Relaxed structures: SrCaFeN2

A uniaxial stress strained SrCaFeN2 along [100]. Positive strain is tensile. Indices refer to the conventional cell of the ordered crystal (C2/m). The atoms and the rest of the lattice relaxed, so that the only stress is the imposed one.

SrCaFeN2 (C2/m), spin-polarized, relaxed in HSE06 (VASP):
{"group": "C2/m", "cell": {"a": 11.865, "b": 4.946, "c": 7.693, "beta": 126.65}, "sites": [["Ca", "4i", 0.1807, 0.5, 0.052], ["Fe", "4i", 0.1284, 0.5, 0.6317], ["N", "4i", 0.0176, 0.5, 0.3233], ["N", "4i", 0.1885, 0, 0.1042], ["Sr", "4i", 0.0608, 0, 0.2789]]}

SrCaFeN2 (C2/m), spin-polarized, relaxed in PBEsol (VASP):
{"group": "C2/m", "cell": {"a": 11.552, "b": 4.933, "c": 7.49, "beta": 127.16}, "sites": [["Ca", "4i", 0.1867, 0.5, 0.5658], ["Fe", "4i", 0.1257, 0.5, 0.1316], ["N", "4i", 0.0153, 0.5, 0.8262], ["N", "4i", 0.1889, 0, 0.6033], ["Sr", "4i", 0.0639, 0, 0.789]]}

SrCaFeN2 (C2/m), spin-polarized, relaxed in r2SCAN (VASP):
{"group": "C2/m", "cell": {"a": 11.697, "b": 4.984, "c": 7.573, "beta": 126.48}, "sites": [["Ca", "4i", 0.1829, 0.5, 0.0599], ["Fe", "4i", 0.1271, 0.5, 0.6313], ["N", "4i", 0.0168, 0.5, 0.3234], ["N", "4i", 0.1898, 0, 0.1048], ["Sr", "4i", 0.0617, 0, 0.2849]]}

SrCaFeN2 (C2/m), -0.75% uniaxial strain along [100], spin-polarized, relaxed in HSE06 (VASP):
{"group": "Cm", "cell": {"a": 11.777, "b": 4.964, "c": 7.636, "beta": 126.2}, "sites": [["Ca", "2a", 0.1799, 0.5, 0.5532], ["Ca", "2a", 0.32, 0, 0.4467], ["Fe", "2a", 0.1285, 0.5, 0.1318], ["Fe", "2a", 0.3716, 0, 0.8683], ["N", "2a", 0.0186, 0.5, 0.8226], ["N", "2a", 0.1888, 0, 0.6044], ["N", "2a", 0.3113, 0.5, 0.3959], ["N", "2a", 0.4815, 0, 0.1774], ["Sr", "2a", 0.06, 0, 0.7793], ["Sr", "2a", 0.4398, 0.5, 0.2205]]}

SrCaFeN2 (C2/m), -0.75% uniaxial strain along [100], spin-polarized, relaxed in PBEsol (VASP):
{"group": "C2/m", "cell": {"a": 11.464, "b": 4.951, "c": 7.434, "beta": 126.69}, "sites": [["Ca", "4i", 0.1857, 0.5, 0.567], ["Fe", "4i", 0.1257, 0.5, 0.1315], ["N", "4i", 0.0165, 0.5, 0.8256], ["N", "4i", 0.1892, 0, 0.6033], ["Sr", "4i", 0.0629, 0, 0.7893]]}

SrCaFeN2 (C2/m), -0.75% uniaxial strain along [100], spin-polarized, relaxed in r2SCAN (VASP):
{"group": "C2/m", "cell": {"a": 11.611, "b": 5.002, "c": 7.518, "beta": 126.02}, "sites": [["Ca", "4i", 0.182, 0.5, 0.5613], ["Fe", "4i", 0.1272, 0.5, 0.1314], ["N", "4i", 0.0179, 0.5, 0.8227], ["N", "4i", 0.19, 0, 0.6048], ["Sr", "4i", 0.0609, 0, 0.7852]]}

SrCaFeN2 (C2/m), -1.5% uniaxial strain along [100], spin-polarized, relaxed in HSE06 (VASP):
{"group": "C2/m", "cell": {"a": 11.689, "b": 4.984, "c": 7.579, "beta": 125.74}, "sites": [["Ca", "4i", 0.1791, 0.5, 0.0547], ["Fe", "4i", 0.1285, 0.5, 0.6317], ["N", "4i", 0.0195, 0.5, 0.3218], ["N", "4i", 0.189, 0, 0.1042], ["Sr", "4i", 0.0593, 0, 0.2797]]}

SrCaFeN2 (C2/m), -1.5% uniaxial strain along [100], spin-polarized, relaxed in PBEsol (VASP):
{"group": "C2/m", "cell": {"a": 11.378, "b": 4.968, "c": 7.378, "beta": 126.21}, "sites": [["Ca", "4i", 0.1847, 0.5, 0.0682], ["Fe", "4i", 0.1257, 0.5, 0.6314], ["N", "4i", 0.0176, 0.5, 0.3248], ["N", "4i", 0.1895, 0, 0.1034], ["Sr", "4i", 0.062, 0, 0.2897]]}

SrCaFeN2 (C2/m), -1.5% uniaxial strain along [100], spin-polarized, relaxed in r2SCAN (VASP):
{"group": "C2/m", "cell": {"a": 11.525, "b": 5.021, "c": 7.456, "beta": 125.51}, "sites": [["Ca", "4i", 0.1812, 0.5, 0.563], ["Fe", "4i", 0.1272, 0.5, 0.1312], ["N", "4i", 0.0189, 0.5, 0.8216], ["N", "4i", 0.1903, 0, 0.605], ["Sr", "4i", 0.0598, 0, 0.7853]]}

SrCaFeN2 (C2/m), -2.25% uniaxial strain along [100], spin-polarized, relaxed in HSE06 (VASP):
{"group": "C2/m", "cell": {"a": 11.602, "b": 5.005, "c": 7.511, "beta": 125.18}, "sites": [["Ca", "4i", 0.1784, 0.5, 0.0568], ["Fe", "4i", 0.1285, 0.5, 0.6314], ["N", "4i", 0.0205, 0.5, 0.3207], ["N", "4i", 0.1894, 0, 0.1045], ["Sr", "4i", 0.0578, 0, 0.2795]]}

SrCaFeN2 (C2/m), -2.25% uniaxial strain along [100], spin-polarized, relaxed in PBEsol (VASP):
{"group": "C2/m", "cell": {"a": 11.292, "b": 4.986, "c": 7.316, "beta": 125.68}, "sites": [["Ca", "4i", 0.1838, 0.5, 0.0698], ["Fe", "4i", 0.1257, 0.5, 0.6312], ["N", "4i", 0.0185, 0.5, 0.3237], ["N", "4i", 0.1898, 0, 0.1037], ["Sr", "4i", 0.0608, 0, 0.2899]]}

SrCaFeN2 (C2/m), -2.25% uniaxial strain along [100], spin-polarized, relaxed in r2SCAN (VASP):
{"group": "C2/m", "cell": {"a": 11.439, "b": 5.041, "c": 7.389, "beta": 124.96}, "sites": [["Ca", "4i", 0.1803, 0.5, 0.065], ["Fe", "4i", 0.1272, 0.5, 0.6309], ["N", "4i", 0.0198, 0.5, 0.3203], ["N", "4i", 0.1908, 0, 0.1055], ["Sr", "4i", 0.0585, 0, 0.2853]]}

SrCaFeN2 (C2/m), -2.25% uniaxial strain along [100], other dimensions held, spin-polarized, relaxed in HSE06 (VASP):
{"group": "C2/m", "cell": {"a": 11.601, "b": 4.945, "c": 7.631, "beta": 126.03}, "sites": [["Ca", "4i", 0.1783, 0.5, 0.0529], ["Fe", "4i", 0.1289, 0.5, 0.6337], ["N", "4i", 0.0221, 0.5, 0.3255], ["N", "4i", 0.1877, 0, 0.1014], ["Sr", "4i", 0.0613, 0, 0.2816]]}

SrCaFeN2 (C2/m), -2.25% uniaxial strain along [100], other dimensions held, spin-polarized, relaxed in PBEsol (VASP):
{"group": "C2/m", "cell": {"a": 11.293, "b": 4.933, "c": 7.429, "beta": 126.54}, "sites": [["Ca", "4i", 0.1839, 0.5, 0.5663], ["Fe", "4i", 0.1264, 0.5, 0.1336], ["N", "4i", 0.0202, 0.5, 0.8286], ["N", "4i", 0.1877, 0, 0.6004], ["Sr", "4i", 0.064, 0, 0.7918]]}

SrCaFeN2 (C2/m), -2.25% uniaxial strain along [100], other dimensions held, spin-polarized, relaxed in r2SCAN (VASP):
{"group": "C2/m", "cell": {"a": 11.437, "b": 4.982, "c": 7.515, "beta": 125.88}, "sites": [["Ca", "4i", 0.1804, 0.5, 0.0608], ["Fe", "4i", 0.1277, 0.5, 0.6333], ["N", "4i", 0.0214, 0.5, 0.3256], ["N", "4i", 0.1888, 0, 0.1021], ["Sr", "4i", 0.0621, 0, 0.2876]]}
